Relaxed surfaces of LiSrAsO4 (P31c)

Miller indices refer to the conventional cell with roughly a = 8.0 Å, c = 10.6 Å. A slab's termination, or an adsorbate's site, needn't be the most stable one. Unless it was free, the lattice is the bulk crystal's, which may come from another functional.

A (11-20) slab (18 As, 18 Li, 72 O and 18 Sr atoms), relaxed in r2SCAN with the first 48 atoms held:
126
Lattice="10.6254 0 0 0 13.6395 0 0 0 27.3414" pbc="T T F"
Li 8.151 6.61 11.483
Li 2.839 7.029 11.483
Sr 5.159 3.53 11.637
Sr 10.472 10.11 11.637
Sr 10.472 3.605 11.767
Sr 5.159 10.035 11.767
O 4.856 0.824 12.395
O 10.168 12.816 12.395
O 3.473 5.518 12.545
O 6.84 5.474 12.494
O 8.786 8.122 12.545
O 1.528 8.166 12.494
Li 2.839 1.332 12.751
Li 8.151 12.308 12.751
Li 8.151 1.541 13.114
Li 2.839 12.098 13.114
O 3.473 3.007 13.529
O 8.786 10.632 13.529
O 6.84 2.985 13.592
O 1.528 10.654 13.592
O 10.168 1.595 13.731
O 4.856 12.044 13.731
As 0.142 0 13.762
O 1.848 0 13.762
As 5.455 0 13.762
O 7.16 0 13.762
O 1.143 4.546 13.762
As 2.825 4.546 13.762
As 7.465 4.546 13.762
O 9.145 4.546 13.762
As 2.152 9.093 13.762
O 3.833 9.093 13.762
O 6.456 9.093 13.762
As 8.138 9.093 13.762
Sr 10.472 6.745 13.943
Sr 5.159 6.894 13.943
O 4.856 0.771 15.158
O 3.473 5.114 15.211
O 6.84 5.181 15.199
O 1.528 8.459 15.199
O 8.786 8.525 15.211
O 10.168 12.868 15.158
Li 2.839 0.21 15.42
Li 8.151 13.43 15.42
Sr 10.472 3.29 15.575
Sr 5.159 10.35 15.575
Sr 5.159 3.215 15.704
Sr 10.472 10.424 15.704
Sr 10.465 3.442 8.006
Sr 5.152 10.198 8.006
O 1.331 1.508 8.544
O 8.935 1.499 8.542
O 10.168 5.886 8.492
O 4.856 7.754 8.492
O 3.622 12.14 8.542
O 6.643 12.131 8.544
Li 8.323 5.524 9.113
Li 3.011 8.115 9.113
Li 2.892 5.183 9.585
Li 8.205 8.456 9.585
O 8.72 3.852 9.719
O 3.407 9.787 9.719
As 2.132 2.24 9.836
As 8.133 2.248 9.83
O 1.559 3.865 9.753
O 4.794 5.315 9.783
As 0.136 6.774 9.82
O 1.852 6.804 9.789
O 7.164 6.835 9.789
As 5.448 6.866 9.82
O 10.107 8.325 9.783
O 6.872 9.774 9.753
As 2.82 11.392 9.83
As 7.445 11.399 9.836
O 3.791 2.207 9.881
O 6.477 2.167 9.897
O 9.104 11.432 9.881
O 1.165 11.473 9.897
Sr 5.123 0.08 10.046
Sr 10.436 13.56 10.046
O 10.181 6.023 11.237
O 4.869 7.617 11.237
O 1.476 1.617 11.267
O 8.841 1.664 11.252
O 3.529 11.975 11.252
O 6.788 12.023 11.267
O 10.292 5.9 16.318
O 4.979 7.74 16.318
O 8.826 1.317 16.411
O 1.485 1.372 16.386
O 3.513 12.322 16.411
O 6.797 12.268 16.386
Li 8.11 5.413 16.715
Li 2.797 8.226 16.715
Li 2.774 5.242 16.962
Li 8.087 8.398 16.962
O 1.537 3.833 17.545
O 8.78 3.781 17.473
O 6.85 9.806 17.545
O 3.467 9.859 17.473
O 3.793 2.17 17.649
O 6.478 2.184 17.604
O 1.165 11.456 17.604
O 9.106 11.469 17.649
Sr 5.161 0.099 17.731
As 2.134 2.233 17.702
As 8.137 2.209 17.673
As 0.155 6.743 17.711
As 5.467 6.897 17.711
As 2.824 11.431 17.673
As 7.447 11.406 17.702
Sr 10.474 13.541 17.731
O 4.579 5.46 17.797
O 7.169 6.774 17.785
O 1.856 6.865 17.785
O 9.892 8.179 17.797
Li 3.328 6.553 18.986
Li 8.641 7.086 18.986
O 1.349 1.646 19.079
O 8.874 1.65 19.09
O 10.211 5.944 19.119
O 4.899 7.696 19.119
O 3.561 11.99 19.09
O 6.662 11.994 19.079
Sr 10.408 3.569 19.386
Sr 5.095 10.07 19.386

A (10-10) slab (12 As, 12 Li, 48 O and 12 Sr atoms), relaxed in r2SCAN:
84
Lattice="7.8748 0 0 0 10.6254 0 0 0 32.2301" pbc="T T F"
O 4.048 4.556 7.844
As 3.925 5.435 9.211
O 3.652 7.114 9.163
Sr 0.07 5.022 9.521
Li 5.312 7.494 9.948
O 5.488 5.464 10.055
O 2.564 4.841 10.16
Li 2.974 3.017 10.709
Li 2.74 7.606 10.67
O 6.677 1.397 10.807
O 6.417 8.661 10.863
O 1.421 8.87 11.034
O 1.654 1.724 11.158
O 0.123 6.499 11.505
As 0.072 2.11 11.601
O 7.837 3.819 11.58
As 7.86 8.199 11.588
O 3.696 6.849 12.236
O 3.862 3.573 12.318
Sr 5.92 5.187 12.529
Sr 5.926 10.531 12.705
Sr 1.82 5.119 12.844
Sr 1.869 10.501 12.978
O 7.81 1.573 13.224
O 7.734 8.779 13.178
O 3.972 1.169 13.781
As 3.996 2.854 13.84
As 3.921 7.509 13.775
O 3.947 9.194 13.755
O 5.368 6.886 14.397
O 5.415 3.472 14.504
O 7.831 4.894 14.503
Li 7.266 2.866 14.58
O 2.739 3.484 14.776
O 2.692 6.897 14.763
Li 6.861 8.162 14.781
O 6.526 10.23 15.289
O 1.422 10.21 15.402
Li 1.677 8.178 15.912
Sr 4.118 10.513 16.042
As 0.01 0.189 16.139
O 0.011 1.889 16.144
As 0.01 5.502 16.091
O 0.011 7.202 16.086
Sr 4.118 5.2 16.188
Li 1.677 2.866 16.318
O 1.422 4.898 16.828
O 6.526 4.917 16.942
Li 6.861 2.849 17.449
O 2.692 1.585 17.467
O 2.739 8.797 17.454
Li 7.266 8.179 17.65
O 5.415 8.784 17.726
O 7.831 10.207 17.727
O 5.368 1.573 17.833
O 3.972 6.482 18.449
As 3.996 8.166 18.39
As 3.921 2.197 18.455
O 3.947 3.882 18.475
O 7.81 6.886 19.006
O 7.734 3.466 19.053
Sr 1.869 5.189 19.253
Sr 1.82 10.432 19.386
Sr 5.926 5.218 19.525
Sr 5.92 10.5 19.701
O 3.862 8.886 19.912
O 3.696 1.536 19.994
As 7.86 2.886 20.642
As 0.072 7.422 20.63
O 0.123 1.186 20.725
O 7.837 9.132 20.65
O 1.654 7.036 21.072
O 1.421 3.557 21.197
O 6.417 3.348 21.367
O 6.677 6.71 21.423
Li 2.974 8.33 21.521
Li 2.74 2.294 21.56
O 2.564 10.153 22.071
O 5.488 0.151 22.176
Li 5.312 2.181 22.282
Sr 0.07 10.335 22.709
As 3.925 0.122 23.019
O 3.652 1.801 23.068
O 4.048 9.869 24.386

A (10-11) slab (12 As, 12 Li, 48 O and 12 Sr atoms), relaxed in r2SCAN with the first 35 atoms held:
84
Lattice="7.8748 0 0 3.9374 12.6257 0 0 0 26.6985" pbc="T T F"
O 3.704 5.334 11.247
O 5.374 9.342 11.237
O 1.437 2.958 11.348
O 6.607 2.8 11.595
Sr 9.688 7.036 11.718
Li 6.864 10.612 11.687
Sr 8.057 0.618 11.882
As 3.937 0.907 11.979
Sr 5.88 6.866 11.983
O 7.875 5.241 12.059
As 3.937 9.525 12.108
Li 2.927 3.896 12.315
O 6.508 12.583 12.349
O 9.271 12.612 12.305
O 3.937 2.342 12.9
O 3.937 10.94 13.016
O 3.768 8.156 13.085
Li 5.596 3.289 13.259
O 7.642 10.24 13.439
O 7.875 7.448 13.476
O 2.571 5.319 13.832
O 5.334 5.29 13.876
O 7.875 0.521 14.433
As 7.875 8.864 14.385
Sr 9.817 11.547 14.525
Sr 8.057 5.17 14.626
Li 3.29 2.344 14.733
As 3.937 5.378 14.849
Sr 5.751 11.377 14.79
O 6.658 3.007 14.874
Li 3.29 8.48 15.008
O 3.768 0.461 15.24
O 1.45 2.789 15.213
O 9.324 9.102 15.213
As 7.875 1.937 15.342
O 3.988 11.283 7.676
O 7.666 1.531 7.774
O 6.483 8.81 8.34
O 9.287 9.268 8.338
As 7.837 0.036 8.563
Sr 3.846 9.066 8.633
O 3.854 4.04 8.753
Sr 1.876 2.626 8.872
Li 6.901 6.953 8.851
O 3.019 6.749 9.092
Sr 5.781 2.47 9.158
As 7.882 9.192 9.216
O 1.367 0.293 9.521
O 7.792 4.037 9.458
As 4.026 5.512 9.587
O 5.646 5.95 9.609
Li 6.989 12.245 9.592
O 6.622 0.058 9.77
O 7.773 10.676 10.082
O 3.876 1.287 10.322
O 7.885 7.872 10.339
Li 9.548 11.247 10.577
O 10.523 9.542 11.03
As 7.877 3.839 11.121
O 6.694 8.877 15.597
O 3.95 6.796 15.804
O 3.876 4.029 15.919
O 3.89 10.218 15.987
Li 5.651 7.519 16.521
O 6.607 5.783 16.768
As 3.984 0.232 16.914
O 7.679 1.673 17.021
O 9.303 5.625 16.962
O 9.374 12.013 17.07
Li 2.676 7.019 17.162
Sr 5.803 3.425 17.27
O 6.742 11.765 17.441
Sr 1.966 3.27 17.545
Sr 8.155 9.402 17.6
As 3.941 9.786 17.636
Li 11.004 12.6 17.725
O 3.953 1.709 17.752
As 7.879 5.82 17.914
O 10.541 8.728 17.942
O 5.459 9.135 18.035
O 3.877 11.192 18.59
O 7.765 4.311 18.693
O 7.937 7.241 18.75
Li 5.69 11.061 18.774

A (2-1-12) slab (24 As, 24 Li, 96 O and 24 Sr atoms), relaxed in r2SCAN with the first 82 atoms held:
168
Lattice="13.2254 0 0 0 13.6395 0 0 0 29.4923" pbc="T T F"
O 5.843 8.415 11.937
O 12.456 12.044 11.937
Li 9.83 0.21 12.093
O 8.174 1.346 12.125
O 1.562 5.474 12.125
Li 3.217 6.61 12.093
As 12.919 0 12.318
O 3.851 1.705 12.302
O 10.464 5.114 12.302
As 6.306 6.82 12.318
Sr 12.573 6.894 12.288
Sr 5.961 13.565 12.288
O 0.498 9.093 12.914
O 7.11 11.366 12.914
O 0.908 2.985 13.007
O 7.52 3.835 13.007
O 11.606 0.771 13.083
O 4.993 6.048 13.083
Li 9.075 8.151 13.111
Li 2.462 12.308 13.111
O 1.064 0 13.333
O 7.676 6.82 13.333
O 3.094 8.122 13.324
O 9.707 12.338 13.324
Li 2.246 1.541 13.403
Li 8.858 5.278 13.403
As 7.921 2.273 13.515
As 1.308 4.546 13.515
Sr 4.989 10.11 13.599
Sr 11.602 10.35 13.599
Sr 11.525 3.215 13.703
Sr 4.912 3.605 13.703
As 1.849 9.093 13.916
As 8.462 11.366 13.916
O 10.907 7.644 14.027
O 4.294 12.816 14.027
O 9.121 9.827 14.114
O 2.508 10.632 14.114
O 6.564 1.639 14.297
O 13.177 5.181 14.297
O 9.271 2.273 14.515
O 2.659 4.546 14.515
O 3.499 1.595 15.1
O 10.111 5.224 15.1
Li 7.485 7.029 15.256
O 5.83 8.166 15.288
O 12.443 12.294 15.288
Li 0.872 13.43 15.256
As 3.962 0 15.481
Sr 10.229 0.075 15.451
Sr 3.616 6.745 15.451
As 10.574 6.82 15.481
O 1.506 8.525 15.466
O 8.119 11.934 15.466
O 11.379 2.273 16.077
O 4.766 4.546 16.077
O 9.262 7.591 16.247
O 11.789 9.805 16.17
O 5.176 10.654 16.17
O 2.649 12.868 16.247
Li 6.73 1.332 16.275
Li 0.117 5.488 16.275
O 5.332 0 16.497
O 0.749 1.302 16.487
O 7.362 5.518 16.487
O 11.945 6.82 16.497
Li 13.127 8.361 16.566
Li 6.514 12.098 16.566
As 5.577 9.093 16.678
As 12.189 11.366 16.678
Sr 2.645 3.29 16.762
Sr 9.258 3.53 16.762
Sr 9.181 10.035 16.866
Sr 2.568 10.424 16.866
As 12.73 2.273 17.079
As 6.118 4.546 17.079
O 8.562 0.824 17.19
O 1.95 5.996 17.19
O 6.776 3.007 17.277
O 0.164 3.813 17.277
O 4.22 8.459 17.461
O 10.832 12 17.461
O 2.426 7.769 7.814
O 9.038 12.69 7.814
O 8.28 1.536 8.935
O 1.667 5.283 8.935
O 10.582 7.998 8.998
O 3.969 12.461 8.998
Li 12.368 7.045 9.107
Li 5.756 13.415 9.107
As 2.103 6.893 9.154
As 8.715 13.566 9.154
Sr 1.857 0.118 9.372
Sr 8.469 6.701 9.372
O 2.73 2.237 9.808
O 9.342 4.582 9.808
O 0.758 7.632 10.022
O 3.247 9.835 9.968
O 9.86 10.624 9.968
O 7.371 12.827 10.022
O 5.379 1.3 10.125
O 11.991 5.52 10.125
Li 11.349 1.305 10.282
Li 4.736 5.515 10.282
O 3.465 6.863 10.26
As 10.314 9.051 10.293
As 3.701 11.408 10.293
O 10.078 13.596 10.26
Sr 7.389 3.07 10.42
Sr 0.777 3.75 10.42
As 4.142 2.27 10.738
As 10.755 4.549 10.738
Li 4.284 8.45 10.651
Sr 0.785 9.935 10.667
Sr 7.398 10.525 10.667
Li 10.896 12.01 10.651
O 13.221 0.737 10.788
O 6.609 6.082 10.788
O 11.465 3.03 10.888
O 4.853 3.789 10.888
O 8.923 8.389 11.064
O 2.31 12.07 11.064
O 11.661 9.077 11.3
O 5.049 11.382 11.3
O 6.938 9.039 17.668
O 0.326 11.421 17.668
O 1.111 8.453 18.257
O 7.723 12.007 18.257
O 3.607 1.398 18.551
O 12.332 1.706 18.626
O 5.719 5.114 18.626
O 10.22 5.421 18.551
As 1.579 6.84 18.619
Sr 8.205 6.908 18.554
Sr 1.593 13.552 18.554
As 8.192 13.619 18.619
O 9.617 8.876 18.871
O 3.004 11.583 18.871
Li 5.048 0.067 19.209
O 9.321 2.932 19.181
O 2.708 3.888 19.181
Li 11.661 6.752 19.209
Li 4.095 8.256 19.327
Li 10.708 12.204 19.327
O 6.877 0.687 19.392
Li 10.552 1.535 19.43
Li 3.94 5.285 19.43
O 0.264 6.133 19.392
O 2.932 6.866 19.618
O 9.545 13.593 19.618
As 3.211 2.403 19.886
As 9.824 4.417 19.886
Sr 6.808 3.057 19.966
Sr 0.195 3.763 19.966
O 4.759 9.743 20.12
O 11.371 10.716 20.12
As 10.344 9.363 20.342
Sr 0.361 9.679 20.293
Sr 6.974 10.781 20.293
As 3.732 11.096 20.342
O 1.763 1.756 20.474
O 8.375 5.064 20.474
O 11.486 8.151 20.66
O 4.874 12.308 20.66
O 4.55 2.686 20.828
O 11.163 4.134 20.828
O 9.022 9.747 21.298
O 2.41 10.712 21.298
